Relaxed surfaces of BaHgSe2 (Pnma)

Miller indices refer to the conventional cell with roughly a = 7.8 Å, b = 4.3 Å, c = 14.6 Å. A slab's termination, or an adsorbate's site, needn't be the most stable one. Unless it was free, the lattice is the bulk crystal's, which may come from another functional.

A (001) slab with O added as an adsorbate (8 Ba, 8 Hg, 1 O and 16 Se atoms), relaxed in r2SCAN+rVV10 with the first 24 atoms held:
33
Lattice="-8.6417 0 0 -4.3208 -7.7138 0 0 0 29.6307" pbc="T T F"
Se -7.561 -2.376 6.642
Se -3.241 -2.376 6.642
Hg -5.401 -1.436 7.719
Hg -1.08 -1.436 7.719
Ba -7.561 -4.965 8.568
Ba -3.241 -4.965 8.568
Se -9.722 -7.173 9.48
Se -5.401 -7.173 9.48
Se -9.722 -3.328 10.274
Se -5.401 -3.328 10.274
Ba -7.561 -1.109 11.323
Ba -3.241 -1.109 11.323
Hg -9.722 -5.056 12.15
Hg -5.401 -5.056 12.15
Se -11.882 -6.097 13.241
Se -7.561 -6.097 13.241
Se -5.401 -1.617 13.889
Se -1.08 -1.617 13.889
Hg -7.561 -2.658 14.981
Hg -3.241 -2.658 14.981
Ba -9.722 -6.605 15.807
Ba -5.401 -6.605 15.807
Se -7.561 -4.386 16.857
Se -3.241 -4.386 16.857
Se -7.565 -0.545 17.612
Se -3.241 -0.133 17.935
Ba -9.766 -2.718 18.692
Ba -5.354 -2.707 18.68
O -3.236 -1.517 19.107
Hg -11.873 -6.335 19.355
Hg -7.552 -5.829 19.911
Se -9.886 -5.281 20.687
Se -5.219 -5.266 20.676

A (001) slab with O added as an adsorbate (8 Ba, 8 Hg, 1 O and 16 Se atoms), relaxed in r2SCAN+rVV10 with the first 24 atoms held:
33
Lattice="-8.6417 0 0 -4.3208 -7.7138 0 0 0 29.6307" pbc="T T F"
Se -7.561 -2.376 6.642
Se -3.241 -2.376 6.642
Hg -5.401 -1.436 7.719
Hg -1.08 -1.436 7.719
Ba -7.561 -4.965 8.568
Ba -3.241 -4.965 8.568
Se -9.722 -7.173 9.48
Se -5.401 -7.173 9.48
Se -9.722 -3.328 10.274
Se -5.401 -3.328 10.274
Ba -7.561 -1.109 11.323
Ba -3.241 -1.109 11.323
Hg -9.722 -5.056 12.15
Hg -5.401 -5.056 12.15
Se -11.882 -6.097 13.241
Se -7.561 -6.097 13.241
Se -5.401 -1.617 13.889
Se -1.08 -1.617 13.889
Hg -7.561 -2.658 14.981
Hg -3.241 -2.658 14.981
Ba -9.722 -6.605 15.807
Ba -5.401 -6.605 15.807
Se -7.561 -4.386 16.857
Se -3.241 -4.386 16.857
Se -7.562 -0.511 17.672
Se -3.239 -0.521 17.66
Ba -5.405 -2.724 18.539
Ba -9.719 -2.758 18.66
Hg -7.466 -6.266 19.392
Hg -11.953 -6.246 19.408
Se -5.398 -5.23 20.535
Se -9.705 -5.601 20.71
O -9.687 -3.856 20.802

A (001) slab with O added as an adsorbate (8 Ba, 8 Hg, 1 O and 16 Se atoms), relaxed in r2SCAN+rVV10 with the first 24 atoms held:
33
Lattice="-8.6417 0 0 -4.3208 -7.7138 0 0 0 29.6307" pbc="T T F"
Se -7.561 -2.376 6.642
Se -3.241 -2.376 6.642
Hg -5.401 -1.436 7.719
Hg -1.08 -1.436 7.719
Ba -7.561 -4.965 8.568
Ba -3.241 -4.965 8.568
Se -9.722 -7.173 9.48
Se -5.401 -7.173 9.48
Se -9.722 -3.328 10.274
Se -5.401 -3.328 10.274
Ba -7.561 -1.109 11.323
Ba -3.241 -1.109 11.323
Hg -9.722 -5.056 12.15
Hg -5.401 -5.056 12.15
Se -11.882 -6.097 13.241
Se -7.561 -6.097 13.241
Se -5.401 -1.617 13.889
Se -1.08 -1.617 13.889
Hg -7.561 -2.658 14.981
Hg -3.241 -2.658 14.981
Ba -9.722 -6.605 15.807
Ba -5.401 -6.605 15.807
Se -7.561 -4.386 16.857
Se -3.241 -4.386 16.857
Se -3.244 -0.657 17.609
Se -7.501 -0.379 18.185
Ba -9.787 -2.905 18.941
Ba -5.241 -2.988 19.057
Hg -8.09 -6.602 19.243
Hg -11.834 -5.95 19.423
O -3.062 -4 20.007
Se -8.258 -5.023 21.112
Se -5.874 -5.218 21.165

A (001) slab with S added as an adsorbate (8 Ba, 8 Hg, 1 S and 16 Se atoms), relaxed in r2SCAN+rVV10 with the first 24 atoms held:
33
Lattice="-8.6417 0 0 -4.3208 -7.7138 0 0 0 29.6307" pbc="T T F"
Se -7.561 -2.376 6.642
Se -3.241 -2.376 6.642
Hg -5.401 -1.436 7.719
Hg -1.08 -1.436 7.719
Ba -7.561 -4.965 8.568
Ba -3.241 -4.965 8.568
Se -9.722 -7.173 9.48
Se -5.401 -7.173 9.48
Se -9.722 -3.328 10.274
Se -5.401 -3.328 10.274
Ba -7.561 -1.109 11.323
Ba -3.241 -1.109 11.323
Hg -9.722 -5.056 12.15
Hg -5.401 -5.056 12.15
Se -11.882 -6.097 13.241
Se -7.561 -6.097 13.241
Se -5.401 -1.617 13.889
Se -1.08 -1.617 13.889
Hg -7.561 -2.658 14.981
Hg -3.241 -2.658 14.981
Ba -9.722 -6.605 15.807
Ba -5.401 -6.605 15.807
Se -7.561 -4.386 16.857
Se -3.241 -4.386 16.857
Se -3.152 -0.6 17.5
Se -7.595 -0.431 17.838
Ba -5.393 -2.689 18.554
Ba -9.781 -2.808 18.826
Hg -8.241 -6.755 19.257
Hg -11.868 -6.237 19.585
Se -9.509 -5.386 20.777
S -3.52 -2.815 20.889
Se -4.733 -4.675 20.964

A (001) slab with S added as an adsorbate (8 Ba, 8 Hg, 1 S and 16 Se atoms), relaxed in r2SCAN+rVV10 with the first 24 atoms held:
33
Lattice="-8.6417 0 0 -4.3208 -7.7138 0 0 0 29.6307" pbc="T T F"
Se -7.561 -2.376 6.642
Se -3.241 -2.376 6.642
Hg -5.401 -1.436 7.719
Hg -1.08 -1.436 7.719
Ba -7.561 -4.965 8.568
Ba -3.241 -4.965 8.568
Se -9.722 -7.173 9.48
Se -5.401 -7.173 9.48
Se -9.722 -3.328 10.274
Se -5.401 -3.328 10.274
Ba -7.561 -1.109 11.323
Ba -3.241 -1.109 11.323
Hg -9.722 -5.056 12.15
Hg -5.401 -5.056 12.15
Se -11.882 -6.097 13.241
Se -7.561 -6.097 13.241
Se -5.401 -1.617 13.889
Se -1.08 -1.617 13.889
Hg -7.561 -2.658 14.981
Hg -3.241 -2.658 14.981
Ba -9.722 -6.605 15.807
Ba -5.401 -6.605 15.807
Se -7.561 -4.386 16.857
Se -3.241 -4.386 16.857
Se -3.242 -0.563 17.512
Se -7.562 -0.527 17.664
Ba -9.745 -2.733 18.621
Ba -5.379 -2.734 18.622
Hg -11.871 -6.356 19.422
S -3.239 -0.768 19.74
Hg -7.549 -5.754 20.257
Se -9.938 -5.153 20.721
Se -5.166 -5.153 20.723

A (001) slab with S added as an adsorbate (8 Ba, 8 Hg, 1 S and 16 Se atoms), relaxed in r2SCAN+rVV10 with the first 24 atoms held:
33
Lattice="-8.6417 0 0 -4.3208 -7.7138 0 0 0 29.6307" pbc="T T F"
Se -7.561 -2.376 6.642
Se -3.241 -2.376 6.642
Hg -5.401 -1.436 7.719
Hg -1.08 -1.436 7.719
Ba -7.561 -4.965 8.568
Ba -3.241 -4.965 8.568
Se -9.722 -7.173 9.48
Se -5.401 -7.173 9.48
Se -9.722 -3.328 10.274
Se -5.401 -3.328 10.274
Ba -7.561 -1.109 11.323
Ba -3.241 -1.109 11.323
Hg -9.722 -5.056 12.15
Hg -5.401 -5.056 12.15
Se -11.882 -6.097 13.241
Se -7.561 -6.097 13.241
Se -5.401 -1.617 13.889
Se -1.08 -1.617 13.889
Hg -7.561 -2.658 14.981
Hg -3.241 -2.658 14.981
Ba -9.722 -6.605 15.807
Ba -5.401 -6.605 15.807
Se -7.561 -4.386 16.857
Se -3.241 -4.386 16.857
Se -3.302 -0.548 17.691
Se -7.498 -0.445 17.705
Ba -9.721 -2.703 18.481
Ba -5.562 -2.804 18.829
Hg -6.645 -6.556 19.304
Hg -11.368 -6.117 19.366
Se -8.966 -5.546 20.499
Se -4.872 -5.397 20.645
S -8.228 -3.492 20.895

A (001) slab with S added as an adsorbate (8 Ba, 8 Hg, 1 S and 16 Se atoms), relaxed in r2SCAN+rVV10 with the first 24 atoms held:
33
Lattice="-8.6417 0 0 -4.3208 -7.7138 0 0 0 29.6307" pbc="T T F"
Se -7.561 -2.376 6.642
Se -3.241 -2.376 6.642
Hg -5.401 -1.436 7.719
Hg -1.08 -1.436 7.719
Ba -7.561 -4.965 8.568
Ba -3.241 -4.965 8.568
Se -9.722 -7.173 9.48
Se -5.401 -7.173 9.48
Se -9.722 -3.328 10.274
Se -5.401 -3.328 10.274
Ba -7.561 -1.109 11.323
Ba -3.241 -1.109 11.323
Hg -9.722 -5.056 12.15
Hg -5.401 -5.056 12.15
Se -11.882 -6.097 13.241
Se -7.561 -6.097 13.241
Se -5.401 -1.617 13.889
Se -1.08 -1.617 13.889
Hg -7.561 -2.658 14.981
Hg -3.241 -2.658 14.981
Ba -9.722 -6.605 15.807
Ba -5.401 -6.605 15.807
Se -7.561 -4.386 16.857
Se -3.241 -4.386 16.857
Se -7.576 -0.66 17.565
Se -3.206 -0.415 17.985
Ba -5.388 -2.822 18.755
Ba -9.686 -2.907 18.92
Hg -3.764 -6.595 19.199
Hg -7.524 -6.115 19.476
S -7.329 -4.109 20.673
Se -10.278 -5.189 20.944
Se -4.068 -4.969 20.991

A (001) slab with S added as an adsorbate (8 Ba, 8 Hg, 1 S and 16 Se atoms), relaxed in r2SCAN+rVV10 with the first 24 atoms held:
33
Lattice="-8.6417 0 0 -4.3208 -7.7138 0 0 0 29.6307" pbc="T T F"
Se -7.561 -2.376 6.642
Se -3.241 -2.376 6.642
Hg -5.401 -1.436 7.719
Hg -1.08 -1.436 7.719
Ba -7.561 -4.965 8.568
Ba -3.241 -4.965 8.568
Se -9.722 -7.173 9.48
Se -5.401 -7.173 9.48
Se -9.722 -3.328 10.274
Se -5.401 -3.328 10.274
Ba -7.561 -1.109 11.323
Ba -3.241 -1.109 11.323
Hg -9.722 -5.056 12.15
Hg -5.401 -5.056 12.15
Se -11.882 -6.097 13.241
Se -7.561 -6.097 13.241
Se -5.401 -1.617 13.889
Se -1.08 -1.617 13.889
Hg -7.561 -2.658 14.981
Hg -3.241 -2.658 14.981
Ba -9.722 -6.605 15.807
Ba -5.401 -6.605 15.807
Se -7.561 -4.386 16.857
Se -3.241 -4.386 16.857
Se -3.331 -0.676 17.421
Se -7.457 -0.546 17.688
Ba -5.421 -2.908 18.605
Ba -9.711 -2.562 18.659
Hg -11.448 -6.274 19.347
Hg -7.911 -6.854 19.498
Se -5.027 -5.666 20.609
Se -9.453 -5.195 20.573
S -1.568 -0.003 20.832

A (001) slab (8 Ba, 8 Hg and 16 Se atoms), relaxed in r2SCAN+rVV10 with the first 24 atoms held:
32
Lattice="-8.6417 0 0 -4.3208 -7.7138 0 0 0 29.6307" pbc="T T F"
Se -7.561 -2.376 6.642
Se -3.241 -2.376 6.642
Hg -5.401 -1.436 7.719
Hg -1.08 -1.436 7.719
Ba -7.561 -4.965 8.568
Ba -3.241 -4.965 8.568
Se -9.722 -7.173 9.48
Se -5.401 -7.173 9.48
Se -9.722 -3.328 10.274
Se -5.401 -3.328 10.274
Ba -7.561 -1.109 11.323
Ba -3.241 -1.109 11.323
Hg -9.722 -5.056 12.15
Hg -5.401 -5.056 12.15
Se -11.882 -6.097 13.241
Se -7.561 -6.097 13.241
Se -5.401 -1.617 13.889
Se -1.08 -1.617 13.889
Hg -7.561 -2.658 14.981
Hg -3.241 -2.658 14.981
Ba -9.722 -6.605 15.807
Ba -5.401 -6.605 15.807
Se -7.561 -4.386 16.857
Se -3.241 -4.386 16.857
Se -7.567 -0.539 17.655
Se -3.244 -0.536 17.66
Ba -9.725 -2.748 18.555
Ba -5.405 -2.747 18.556
Hg -11.894 -6.275 19.413
Hg -7.582 -6.267 19.417
Se -9.737 -5.329 20.5
Se -5.413 -5.339 20.489

A (001) slab (8 Ba, 8 Hg and 16 Se atoms), relaxed in HSE06+D4 with the first 24 atoms held:
32
Lattice="-8.6417 0 0 -4.3208 -7.7138 0 0 0 29.6307" pbc="T T F"
Se -7.561 -2.376 6.642
Se -3.241 -2.376 6.642
Hg -5.401 -1.436 7.719
Hg -1.08 -1.436 7.719
Ba -7.561 -4.965 8.568
Ba -3.241 -4.965 8.568
Se -9.722 -7.173 9.48
Se -5.401 -7.173 9.48
Se -9.722 -3.328 10.274
Se -5.401 -3.328 10.274
Ba -7.561 -1.109 11.323
Ba -3.241 -1.109 11.323
Hg -9.722 -5.056 12.15
Hg -5.401 -5.056 12.15
Se -11.882 -6.097 13.241
Se -7.561 -6.097 13.241
Se -5.401 -1.617 13.889
Se -1.08 -1.617 13.889
Hg -7.561 -2.658 14.981
Hg -3.241 -2.658 14.981
Ba -9.722 -6.605 15.807
Ba -5.401 -6.605 15.807
Se -7.561 -4.386 16.857
Se -3.241 -4.386 16.857
Se -7.561 -0.548 17.637
Se -3.241 -0.548 17.637
Ba -9.722 -2.755 18.538
Ba -5.401 -2.755 18.538
Hg -11.882 -6.324 19.428
Hg -7.561 -6.324 19.428
Se -9.722 -5.344 20.447
Se -5.401 -5.344 20.447

A (001) slab with S added as an adsorbate (8 Ba, 8 Hg, 1 S and 16 Se atoms), relaxed in HSE06+D4 with the first 24 atoms held:
33
Lattice="-8.6417 0 0 -4.3208 -7.7138 0 0 0 29.6307" pbc="T T F"
Se -7.561 -2.376 6.642
Se -3.241 -2.376 6.642
Hg -5.401 -1.436 7.719
Hg -1.08 -1.436 7.719
Ba -7.561 -4.965 8.568
Ba -3.241 -4.965 8.568
Se -9.722 -7.173 9.48
Se -5.401 -7.173 9.48
Se -9.722 -3.328 10.274
Se -5.401 -3.328 10.274
Ba -7.561 -1.109 11.323
Ba -3.241 -1.109 11.323
Hg -9.722 -5.056 12.15
Hg -5.401 -5.056 12.15
Se -11.882 -6.097 13.241
Se -7.561 -6.097 13.241
Se -5.401 -1.617 13.889
Se -1.08 -1.617 13.889
Hg -7.561 -2.658 14.981
Hg -3.241 -2.658 14.981
Ba -9.722 -6.605 15.807
Ba -5.401 -6.605 15.807
Se -7.561 -4.386 16.857
Se -3.241 -4.386 16.857
Se -3.239 -0.582 17.472
Se -7.56 -0.515 17.678
Ba -9.744 -2.735 18.615
Ba -5.377 -2.732 18.614
Hg -11.905 -6.375 19.454
S -3.238 -0.778 19.689
Hg -7.57 -5.819 20.279
Se -9.948 -5.156 20.7
Se -5.194 -5.148 20.709
